Relaxed surfaces of NaBeAlTe3 (Cc)

Miller indices refer to the conventional cell with roughly a = 13.2 Å, b = 7.8 Å, c = 7.0 Å, beta = 90.3°. A slab's termination, or an adsorbate's site, needn't be the most stable one. Unless it was free, the lattice is the bulk crystal's, which may come from another functional.

A (110) slab (4 Al, 4 Be, 4 Na and 12 Te atoms), relaxed in r2SCAN+rVV10 with the first 8 atoms held:
24
Lattice="6.884 0 0 -0.0122 7.6852 0 0 0 26.1743" pbc="T T F"
Te 4.735 6.694 11.671
Be 5.459 1.328 11.903
Te 0.998 1.636 11.973
Na 1.67 6.374 12.075
Te 4.566 2.12 14.099
Na 5.112 5.118 14.229
Al 1.95 2.469 14.272
Te 1.293 4.924 14.706
Te 4.617 5.798 7.3
Na 5.286 1.137 7.639
Te 1.556 1.203 7.879
Al 2.422 6.573 8.334
Te 1.104 4.719 9.504
Al 5.369 5.137 9.737
Be 2.068 2.45 9.963
Te 4.495 2.689 10.122
Te 1.157 0.874 16.19
Al 5.429 1.195 16.485
Be 1.959 6.195 16.726
Te 4.414 6.492 16.84
Be 5.843 4.953 17.993
Te 4.882 2.793 18.408
Na 1.657 2.706 18.709
Te 1.007 5.666 18.824

A (110) slab (4 Al, 4 Be, 4 Na and 12 Te atoms), relaxed in r2SCAN+rVV10 with the first 8 atoms held:
24
Lattice="6.884 0 0 -0.0122 7.6852 0 0 0 26.6861" pbc="T T F"
Te 4.566 6.021 11.98
Na 5.124 1.334 12.11
Al 1.95 6.371 12.153
Te 1.305 1.141 12.587
Te 1.124 4.785 14.099
Al 5.392 5.108 14.318
Be 2.017 2.484 14.492
Te 4.44 2.697 14.725
Te 1.228 1.203 7.19
Te 4.429 6.586 7.946
Al 5.785 1.098 8.179
Be 2.117 7.083 8.361
Te 4.739 2.954 9.518
Be 5.454 5.309 9.803
Te 1.015 5.555 9.797
Na 1.7 2.582 9.962
Te 4.811 6.677 16.264
Te 0.999 1.621 16.504
Be 5.406 1.403 16.593
Na 1.721 6.352 16.816
Al 2.337 2.906 18.351
Te 4.632 1.927 18.814
Na 5.266 5.004 19.01
Te 1.593 4.964 19.5

A (111) slab (6 Al, 6 Be, 6 Na and 18 Te atoms), relaxed in r2SCAN+rVV10 with the first 14 atoms held:
36
Lattice="7.6852 0 0 -3.7727 9.5943 0 0 0 28.9279" pbc="T T F"
Te 6.02 0.854 11.919
Na 1.332 0.369 12.21
Te 1.006 6.505 12.798
Be -1.298 5.594 13.137
Te 2.908 2.42 13.782
Te -2.639 7.434 14.005
Be 5.226 1.746 14.115
Te -1.088 3.694 14.659
Al 2.59 7.268 14.771
Al 1.321 3.292 15.617
Te 1.758 9.554 15.754
Na -1.19 8.996 16.155
Te 2.236 5.513 16.718
Na 5.233 5.029 17.009
Na 3.004 4.717 7.822
Te 4.613 2.075 7.878
Te 2.964 7.593 8.897
Be 2.664 1.269 8.953
Te 0.94 2.845 9.097
Te -0.999 8.605 9.712
Al 6.142 2.567 9.894
Be -2.719 7 9.961
Al 1.354 8.213 10.838
Te 5.431 4.903 11.002
Na 2.445 4.23 11.431
Te 0.987 1.598 17.624
Be 6.325 0.717 17.997
Te -0.867 6.97 18.621
Te 4.981 2.573 18.698
Be 1.578 6.413 18.988
Te 2.725 8.485 19.592
Al 2.569 2.436 19.676
Al -2.381 8.628 19.831
Na -1.039 4.295 20.59
Te 1.979 4.754 20.675
Te 2.19 0.684 21.554

A (100) slab (4 Al, 4 Be, 4 Na and 12 Te atoms), relaxed in r2SCAN+rVV10 with the first 8 atoms held:
24
Lattice="6.884 0 0 0 7.744 0 0 0 25.9773" pbc="T T F"
Na 1.694 1.247 11.856
Te 4.759 1.756 11.929
Te 1.317 5.988 11.929
Na 5.136 6.497 11.856
Be 5.471 2.725 14.049
Be 2.029 5.019 14.049
Te 1.01 2.819 14.35
Te 4.452 4.925 14.35
Te 4.582 1.11 7.624
Te 1.14 6.634 7.624
Be 2.303 0.863 8.196
Be 5.745 6.881 8.196
Te 1.176 2.739 9.012
Te 4.618 5.005 9.012
Al 5.498 2.57 9.663
Al 2.056 5.174 9.663
Te 4.576 1.17 15.743
Te 1.134 6.574 15.743
Al 1.976 1.319 16.335
Al 5.418 6.425 16.335
Na 5.197 2.556 18.55
Na 1.755 5.188 18.55
Te 1.554 2.023 18.688
Te 4.996 5.721 18.688
